Relaxed crystal structures

HfZrB4 (P6/mmm), relaxed in r2SCAN:
{"group": "P6/mmm", "cell": {"a": 3.152, "c": 7.034}, "sites": [["Zr", "1a", 0, 0, 0], ["Hf", "1b", 0, 0, 0.5], ["B", "4h", "1/3", "2/3", 0.254]]}

ScTaB4 (P6/mmm), relaxed in r2SCAN:
{"group": "P6/mmm", "cell": {"a": 3.083, "c": 6.873}, "sites": [["Sc", "1a", 0, 0, 0], ["Ta", "1b", 0, 0, 0.5], ["B", "4h", "1/3", "2/3", 0.2559]]}

LuTaB4 (P6/mmm), relaxed in r2SCAN:
{"group": "P6/mmm", "cell": {"a": 3.12, "c": 7.068}, "sites": [["Lu", "1a", 0, 0, 0], ["Ta", "1b", 0, 0, 0.5], ["B", "4h", "1/3", "2/3", 0.265]]}

LuHfB4 (P6/mmm), relaxed in r2SCAN:
{"group": "P6/mmm", "cell": {"a": 3.176, "c": 7.202}, "sites": [["Lu", "1a", 0, 0, 0], ["Hf", "1b", 0, 0, 0.5], ["B", "4h", "1/3", "2/3", 0.2605]]}

BeAlB4 (P6/mmm), relaxed in r2SCAN:
{"group": "P6/mmm", "cell": {"a": 2.953, "c": 6.176}, "sites": [["Be", "1a", 0, 0, 0], ["Al", "1b", 0, 0, 0.5], ["B", "4h", "1/3", "2/3", 0.2378]]}

MgAlB4 (Immm), relaxed in r2SCAN:
{"group": "Immm", "cell": {"a": 3.037, "b": 5.248, "c": 6.662}, "sites": [["Mg", "2a", 0, 0, 0], ["Al", "2c", 0.5, 0.5, 0], ["B", "8l", 0, 0.3334, 0.2509]]}

MgAlB4 (Cmmm), relaxed in r2SCAN:
{"group": "Cmmm", "cell": {"a": 7.237, "b": 9.201, "c": 3.347}, "sites": [["Mg", "4i", 0, 0.302, 0], ["Al", "4g", 0.1827, 0, 0], ["B", "4h", 0.3808, 0, 0.5], ["B", "8q", 0.2233, 0.1606, 0.5], ["B", "4j", 0, 0.0949, 0.5]]}
